Relaxed crystal structures

CdAl2O4 (R3m), no spin, relaxed in r2SCAN:
{"group": "R3m", "cell": {"a": 5.679, "c": 16.298}, "sites": [["Cd", "3a", 0, 0, 0], ["Al", "3a", 0, 0, 0.4778], ["Cd", "3a", 0, 0, 0.6538], ["Al", "9b", 0.8381, 0.1619, 0.1698], ["O", "3a", 0, 0, 0.2261], ["O", "3a", 0, 0, 0.7794], ["O", "9b", 0.1623, 0.8377, 0.1024], ["O", "9b", 0.8328, 0.1672, 0.8938]]}
